Relaxed structures: Fm-3m Al(110) on P63mc BeO(10-10)

6 cells of Al(110) on 6 of BeO(10-10), with [001] along [1-210]; the film is strained by +3.5% and +1.4% in the plane and −1.5% along its normal. The learned potential PET-MAD placed the film on the substrate, for up to three pairs of terminations. DFT then relaxed up to 6 Å on each side of the interface, with the rest of the substrate held and the rest of the film rigid, and the same atoms of each slab alone.

The interface (Al54Be84O84), relaxed in r2SCAN+rVV10:
222
Lattice="8.0661 0 0 0 8.7324 0 0 0 40.96" pbc="T T F"
O 2.688 2.743 6.616
O 5.376 2.743 6.616
O 8.065 2.743 6.616
O 2.688 7.109 6.616
O 5.376 7.109 6.616
O 8.065 7.109 6.616
Be 2.687 4.226 6.838
Be 5.376 4.226 6.838
Be 8.065 4.226 6.838
Be 2.687 8.592 6.838
Be 5.376 8.592 6.838
Be 8.065 8.592 6.838
Be 1.344 2.197 7.25
Be 4.032 2.197 7.25
Be 6.721 2.197 7.25
Be 1.344 6.563 7.25
Be 4.032 6.563 7.25
Be 6.721 6.563 7.25
O 1.342 0.538 7.316
O 4.031 0.538 7.316
O 6.72 0.538 7.316
O 1.342 4.905 7.316
O 4.031 4.905 7.316
O 6.72 4.905 7.316
O 1.343 2.722 8.908
O 4.032 2.722 8.908
O 6.721 2.722 8.908
Be 1.344 4.351 8.939
Be 4.033 4.351 8.939
Be 6.722 4.351 8.939
O 1.343 7.088 8.908
O 4.032 7.088 8.908
O 6.721 7.088 8.908
Be 1.344 8.717 8.939
Be 4.033 8.717 8.939
Be 6.722 8.717 8.939
O 0 0.537 9.667
O 2.689 0.537 9.667
O 5.377 0.537 9.667
Be 0 2.193 9.66
Be 2.688 2.193 9.66
Be 5.377 2.193 9.66
O 0 4.903 9.667
O 2.689 4.903 9.667
O 5.377 4.903 9.667
Be 0 6.559 9.66
Be 2.688 6.559 9.66
Be 5.377 6.559 9.66
Be 0 0 11.221
Be 2.689 0 11.221
Be 5.377 0 11.221
O 0 2.716 11.221
O 2.689 2.716 11.221
O 5.377 2.716 11.221
Be 0 4.366 11.221
Be 2.689 4.366 11.221
Be 5.377 4.366 11.221
O 0 7.082 11.221
O 2.689 7.082 11.221
O 5.377 7.082 11.221
O 1.344 0.533 11.997
O 4.033 0.533 11.997
O 6.722 0.533 11.997
Be 1.344 2.183 11.997
Be 4.033 2.183 11.997
Be 6.722 2.183 11.997
O 1.344 4.899 11.997
O 4.033 4.899 11.997
O 6.722 4.899 11.997
Be 1.344 6.549 11.997
Be 4.033 6.549 11.997
Be 6.722 6.549 11.997
Be 1.344 0 13.55
Be 4.033 0 13.55
Be 6.722 0 13.55
O 1.344 2.716 13.55
O 4.033 2.716 13.55
O 6.722 2.716 13.55
Be 1.344 4.366 13.55
Be 4.033 4.366 13.55
Be 6.722 4.366 13.55
O 1.344 7.082 13.55
O 4.033 7.082 13.55
O 6.722 7.082 13.55
O 0 0.533 14.326
O 2.689 0.533 14.326
O 5.377 0.533 14.326
Be 0 2.183 14.326
Be 2.689 2.183 14.326
Be 5.377 2.183 14.326
O 0 4.899 14.326
O 2.689 4.899 14.326
O 5.377 4.899 14.326
Be 0 6.549 14.326
Be 2.689 6.549 14.326
Be 5.377 6.549 14.326
Be 0 0 15.878
Be 2.689 0 15.878
Be 5.377 0 15.878
O 0 2.716 15.878
O 2.689 2.716 15.878
O 5.377 2.716 15.878
Be 0 4.366 15.878
Be 2.689 4.366 15.878
Be 5.377 4.366 15.878
O 0 7.082 15.878
O 2.689 7.082 15.878
O 5.377 7.082 15.878
O 1.344 0.533 16.654
O 4.033 0.533 16.654
O 6.722 0.533 16.654
Be 1.344 2.183 16.654
Be 4.033 2.183 16.654
Be 6.722 2.183 16.654
O 1.344 4.899 16.654
O 4.033 4.899 16.654
O 6.722 4.899 16.654
Be 1.344 6.549 16.654
Be 4.033 6.549 16.654
Be 6.722 6.549 16.654
Be 1.353 0.007 18.21
Be 4.025 0.007 18.21
Be 6.722 0.008 18.197
O 1.358 2.718 18.217
O 4.02 2.719 18.217
O 6.722 2.718 18.205
Be 1.354 4.366 18.227
Be 4.024 4.366 18.227
Be 6.722 4.368 18.215
O 1.353 7.082 18.201
O 4.024 7.082 18.201
O 6.722 7.083 18.189
O 0.012 0.542 18.947
O 5.366 0.542 18.946
Be 0.001 6.535 18.941
Be 5.377 6.535 18.941
O 2.689 0.544 19.013
Be 0.011 2.186 18.965
Be 2.689 2.192 19.023
Be 5.367 2.186 18.965
O 0.013 4.899 18.97
O 2.689 4.89 19.042
O 5.364 4.898 18.97
Be 2.689 6.531 18.968
Be 5.417 0.012 20.509
Be 8.027 0.012 20.509
O 0.008 2.723 20.533
O 5.37 2.723 20.533
O 2.689 7.098 20.531
O 5.394 7.102 20.486
O 8.05 7.102 20.486
Be 5.4 4.378 20.579
Be 8.044 4.378 20.58
Be 2.689 8.73 20.584
O 2.689 2.707 20.65
Be 2.689 4.375 20.697
Be 6.722 2.093 21.139
Be 6.722 6.474 21.148
O 6.722 0.569 21.175
O 6.722 4.947 21.205
Be 1.325 6.578 21.19
Be 4.053 6.578 21.19
O 1.311 0.474 21.327
O 4.068 0.474 21.327
Be 1.309 2.111 21.342
Be 4.069 2.111 21.342
O 1.307 4.997 21.369
O 4.071 4.997 21.369
Al 0.916 8.537 23.178
Al 4.466 8.538 23.177
Al 0.848 5.35 23.29
Al 4.534 5.351 23.289
Al 0.673 2.61 23.685
Al 4.709 2.61 23.685
Al 6.724 6.956 24.355
Al 6.725 1.01 24.632
Al 2.691 6.954 24.587
Al 6.724 4.143 24.683
Al 2.691 1.1 24.821
Al 2.692 4.076 24.853
Al 0.664 5.573 26.145
Al 4.72 5.573 26.145
Al 0.666 8.343 26.112
Al 4.718 8.343 26.111
Al 0.662 2.571 26.264
Al 4.721 2.571 26.264
Al 2.692 1.088 27.535
Al 6.725 1.074 27.479
Al 2.692 4.066 27.546
Al 6.725 4.075 27.488
Al 2.692 6.947 27.492
Al 6.725 6.954 27.495
Al 0.675 2.577 28.936
Al 4.708 2.577 28.936
Al 0.675 5.488 28.936
Al 4.708 5.488 28.936
Al 0.675 8.399 28.936
Al 4.708 8.399 28.936
Al 2.689 1.119 30.346
Al 6.722 1.119 30.346
Al 2.689 4.029 30.346
Al 6.722 4.029 30.346
Al 2.689 6.94 30.346
Al 6.722 6.94 30.346
Al 0.674 2.573 31.688
Al 4.707 2.573 31.688
Al 0.674 5.483 31.688
Al 4.707 5.483 31.688
Al 0.674 8.394 31.688
Al 4.707 8.394 31.688
Al 2.69 1.113 33.157
Al 6.723 1.113 33.157
Al 2.69 4.024 33.157
Al 6.723 4.024 33.157
Al 2.69 6.935 33.157
Al 6.723 6.935 33.157
Al 0.674 2.566 34.417
Al 4.707 2.566 34.417
Al 0.674 5.477 34.417
Al 4.707 5.477 34.417
Al 0.674 8.388 34.417
Al 4.707 8.388 34.417

The strained slab of Fm-3m Al(110) alone (Al54), relaxed in r2SCAN+rVV10:
54
Lattice="8.0661 0 0 0 8.7324 0 0 0 24" pbc="T T F"
Al 0.686 2.61 6.441
Al 4.719 2.611 6.441
Al 0.686 5.521 6.441
Al 4.719 5.521 6.441
Al 0.686 8.432 6.441
Al 4.719 8.432 6.441
Al 2.702 1.155 7.749
Al 6.735 1.155 7.749
Al 2.702 4.066 7.749
Al 6.735 4.066 7.749
Al 2.702 6.976 7.749
Al 6.735 6.976 7.749
Al 0.686 2.611 9.215
Al 4.719 2.611 9.215
Al 0.686 5.522 9.215
Al 4.719 5.522 9.215
Al 0.686 8.432 9.215
Al 4.719 8.432 9.215
Al 2.703 1.155 10.543
Al 6.736 1.155 10.543
Al 2.703 4.066 10.543
Al 6.736 4.066 10.543
Al 2.703 6.977 10.543
Al 6.736 6.977 10.543
Al 0.686 2.612 11.994
Al 4.719 2.612 11.994
Al 0.686 5.523 11.994
Al 4.719 5.523 11.994
Al 0.686 8.434 11.994
Al 4.719 8.434 11.994
Al 2.7 1.154 13.404
Al 6.733 1.154 13.404
Al 2.7 4.065 13.404
Al 6.733 4.065 13.404
Al 2.7 6.976 13.404
Al 6.733 6.976 13.404
Al 0.685 2.608 14.746
Al 4.718 2.608 14.746
Al 0.685 5.519 14.746
Al 4.718 5.519 14.746
Al 0.685 8.43 14.746
Al 4.718 8.43 14.746
Al 2.701 1.149 16.215
Al 6.734 1.149 16.215
Al 2.701 4.059 16.215
Al 6.734 4.059 16.215
Al 2.701 6.97 16.215
Al 6.734 6.97 16.215
Al 0.685 2.602 17.475
Al 4.718 2.602 17.475
Al 0.685 5.513 17.475
Al 4.718 5.513 17.475
Al 0.685 8.424 17.475
Al 4.718 8.424 17.475
